Relaxed structures: Pnma MoO3(100) on Fd-3m Si(110)

4 cells of MoO3(100) on 3 of Si(110), with [010] along [1-10]; the film is strained by +4.4% and +4.2% in the plane and −4.4% along its normal. The learned potential PET-MAD placed the film on the substrate, for up to three pairs of terminations. DFT then relaxed up to 6 Å on each side of the interface, with the rest of the substrate held and the rest of the film rigid, and the same atoms of each slab alone.

The interface (6 H, 24 Mo, 72 O and 72 Si atoms), relaxed in r2SCAN+rVV10:
174
Lattice="3.8403 0 0 0 16.293 0 0 0 56" pbc="T T F"
H 0.008 2.223 6.666
H 1.932 4.58 6.666
H 0.008 7.654 6.666
H 1.932 10.011 6.666
H 0.008 13.085 6.666
H 1.932 15.443 6.666
Si 1.927 0.02 7.881
Si 0.008 1.355 7.883
Si 1.927 5.451 7.881
Si 0.008 6.786 7.883
Si 1.927 10.882 7.881
Si 0.008 12.217 7.883
Si 0.006 2.723 9.782
Si 1.927 4.077 9.781
Si 0.006 8.154 9.782
Si 1.927 9.508 9.781
Si 0.006 13.585 9.782
Si 1.927 14.939 9.781
Si 1.922 0.004 11.696
Si 0.004 1.359 11.694
Si 1.922 5.435 11.696
Si 0.004 6.79 11.694
Si 1.922 10.866 11.696
Si 0.004 12.221 11.694
Si 0 2.716 13.609
Si 1.92 4.073 13.609
Si 0 8.146 13.609
Si 1.92 9.504 13.609
Si 0 13.578 13.609
Si 1.92 14.935 13.609
Si 1.92 0 15.529
Si 0 1.358 15.529
Si 1.92 5.431 15.529
Si 0 6.789 15.529
Si 1.92 10.862 15.529
Si 0 12.22 15.529
Si 0 2.716 17.449
Si 1.92 4.073 17.449
Si 0 8.146 17.449
Si 1.92 9.504 17.449
Si 0 13.578 17.449
Si 1.92 14.935 17.449
Si 1.92 0 19.37
Si 0 1.358 19.37
Si 1.92 5.431 19.37
Si 0 6.789 19.37
Si 1.92 10.862 19.37
Si 0 12.22 19.37
Si 0 2.716 21.29
Si 1.92 4.073 21.29
Si 0 8.146 21.29
Si 1.92 9.504 21.29
Si 0 13.578 21.29
Si 1.92 14.935 21.29
Si 1.92 0 23.21
Si 0 1.358 23.21
Si 1.92 5.431 23.21
Si 0 6.789 23.21
Si 1.92 10.862 23.21
Si 0 12.22 23.21
Si 1.917 4.06 25.121
Si 3.837 8.167 25.09
Si 1.923 9.49 25.099
Si 0.001 13.584 25.126
Si 0 2.686 25.195
Si 1.919 14.958 25.187
Si 1.872 5.528 26.96
Si 3.814 6.88 27.025
Si 1.947 10.778 27.037
Si 0.048 12.131 26.978
Si 3.839 1.375 27.196
Si 1.924 16.257 27.19
Si 1.686 4.173 28.792
Si 0.204 13.398 28.877
Si 3.581 2.916 29.023
Si 2.145 14.683 28.986
Si 3.798 8.101 29.055
Si 1.97 9.559 29.078
O 3.396 6.971 30.194
O 2.357 10.676 30.23
O 2.407 15.447 30.41
O 3.293 2.214 30.467
O 2.986 4.647 31.911
O 2.744 12.826 31.942
Mo 3.03 7.056 32.096
O 2.883 8.753 32.099
Mo 2.678 11.122 32.08
Mo 3.013 2.967 32.226
O 1.084 6.697 32.337
O 0.795 10.81 32.326
Mo 2.738 15.278 32.263
O 2.879 0.657 32.492
O 1.074 2.668 32.503
O 0.833 14.862 32.495
O 2.949 6.623 34.127
O 2.767 10.671 34.086
O 2.95 2.581 34.245
O 2.787 14.572 34.196
O 1.029 4.661 34.482
O 0.923 8.666 34.491
O 0.962 0.473 34.567
O 0.857 12.607 34.553
Mo 1.018 2.203 34.713
Mo 1.021 6.392 34.694
Mo 0.866 10.441 34.697
Mo 0.87 14.38 34.716
O 0.948 2.459 36.356
O 0.948 6.532 36.356
O 0.948 10.605 36.356
O 0.948 14.678 36.356
O 2.869 0.433 36.875
O 2.869 4.506 36.875
O 2.869 8.579 36.875
O 2.869 12.652 36.875
Mo 2.868 0.19 38.536
Mo 2.868 4.263 38.536
Mo 2.868 8.336 38.536
Mo 2.868 12.41 38.536
O 2.87 2.557 38.708
O 2.87 6.63 38.708
O 2.87 10.703 38.708
O 2.87 14.777 38.708
O 0.949 0.499 38.997
O 0.949 4.573 38.997
O 0.949 8.646 38.997
O 0.949 12.719 38.997
O 2.875 0.609 40.739
O 2.875 4.683 40.739
O 2.875 8.756 40.739
O 2.875 12.829 40.739
O 0.953 2.626 41.049
O 0.953 6.699 41.049
O 0.953 10.773 41.049
O 0.953 14.846 41.049
Mo 0.957 0.918 41.199
Mo 0.957 4.992 41.199
Mo 0.957 9.065 41.199
Mo 0.957 13.138 41.199
O 0.955 0.686 42.857
O 0.955 4.759 42.857
O 0.955 8.832 42.857
O 0.955 12.905 42.857
O 2.872 2.716 43.38
O 2.872 6.79 43.38
O 2.872 10.863 43.38
O 2.872 14.936 43.38
Mo 2.87 2.966 45.037
Mo 2.87 7.04 45.037
Mo 2.87 11.113 45.037
Mo 2.87 15.186 45.037
O 2.867 0.609 45.194
O 2.867 4.682 45.194
O 2.867 8.755 45.194
O 2.867 12.828 45.194
O 0.947 2.654 45.502
O 0.947 6.727 45.502
O 0.947 10.8 45.502
O 0.947 14.873 45.502
O 2.867 2.521 47.242
O 2.867 6.594 47.242
O 2.867 10.667 47.242
O 2.867 14.741 47.242
O 0.948 0.486 47.575
O 0.948 4.559 47.575
O 0.948 8.632 47.575
O 0.948 12.706 47.575
Mo 0.946 2.208 47.714
Mo 0.946 6.281 47.714
Mo 0.946 10.354 47.714
Mo 0.946 14.427 47.714
O 0.944 2.484 49.359
O 0.944 6.557 49.359
O 0.944 10.63 49.359
O 0.944 14.703 49.359

The strained slab of Pnma MoO3(100) alone (24 Mo and 72 O atoms), relaxed in r2SCAN+rVV10:
96
Lattice="3.8403 0 0 0 16.293 0 0 0 33.6" pbc="T T F"
O 2.863 2.754 7.374
O 2.862 6.824 7.373
O 2.864 10.9 7.371
O 2.863 14.975 7.372
Mo 2.864 3.022 9.02
Mo 2.863 7.096 9.019
Mo 2.865 11.166 9.018
Mo 2.863 15.239 9.019
O 2.863 0.665 9.162
O 2.863 4.742 9.16
O 2.862 8.816 9.164
O 2.864 12.886 9.166
O 0.943 2.705 9.486
O 0.942 6.779 9.486
O 0.944 10.85 9.486
O 0.943 14.923 9.487
O 2.863 2.554 11.216
O 2.863 6.629 11.215
O 2.863 10.699 11.215
O 2.863 14.771 11.217
O 0.943 0.523 11.527
O 0.943 4.599 11.525
O 0.943 8.669 11.523
O 0.943 12.74 11.526
Mo 0.943 2.236 11.681
Mo 0.943 6.312 11.681
Mo 0.943 10.383 11.681
Mo 0.943 14.454 11.681
O 0.943 2.5 13.334
O 0.943 6.573 13.334
O 0.943 10.646 13.334
O 0.943 14.719 13.334
O 2.864 0.474 13.854
O 2.864 4.547 13.854
O 2.864 8.62 13.854
O 2.864 12.694 13.854
Mo 2.863 0.231 15.514
Mo 2.863 4.304 15.514
Mo 2.863 8.377 15.514
Mo 2.863 12.451 15.514
O 2.865 2.598 15.687
O 2.865 6.671 15.687
O 2.865 10.744 15.687
O 2.865 14.818 15.687
O 0.944 0.54 15.976
O 0.944 4.614 15.976
O 0.944 8.687 15.976
O 0.944 12.76 15.976
O 2.87 0.65 17.718
O 2.87 4.724 17.718
O 2.87 8.797 17.718
O 2.87 12.87 17.718
O 0.948 2.667 18.027
O 0.948 6.74 18.027
O 0.948 10.813 18.027
O 0.948 14.887 18.027
Mo 0.952 0.959 18.177
Mo 0.952 5.033 18.177
Mo 0.952 9.106 18.177
Mo 0.952 13.179 18.177
O 0.95 0.727 19.836
O 0.95 4.8 19.836
O 0.95 8.873 19.836
O 0.95 12.946 19.836
O 2.867 2.757 20.359
O 2.867 6.83 20.359
O 2.867 10.904 20.359
O 2.867 14.977 20.359
Mo 2.865 3.007 22.016
Mo 2.865 7.081 22.016
Mo 2.865 11.154 22.016
Mo 2.865 15.227 22.016
O 2.862 0.65 22.172
O 2.862 4.723 22.172
O 2.862 8.796 22.172
O 2.862 12.869 22.172
O 0.942 2.695 22.481
O 0.942 6.768 22.481
O 0.942 10.841 22.481
O 0.942 14.914 22.481
O 2.862 2.562 24.22
O 2.862 6.635 24.22
O 2.862 10.708 24.22
O 2.862 14.782 24.22
O 0.943 0.527 24.553
O 0.943 4.6 24.553
O 0.943 8.673 24.553
O 0.943 12.747 24.553
Mo 0.941 2.249 24.693
Mo 0.941 6.322 24.693
Mo 0.941 10.395 24.693
Mo 0.941 14.468 24.693
O 0.939 2.525 26.337
O 0.939 6.598 26.337
O 0.939 10.671 26.337
O 0.939 14.744 26.337
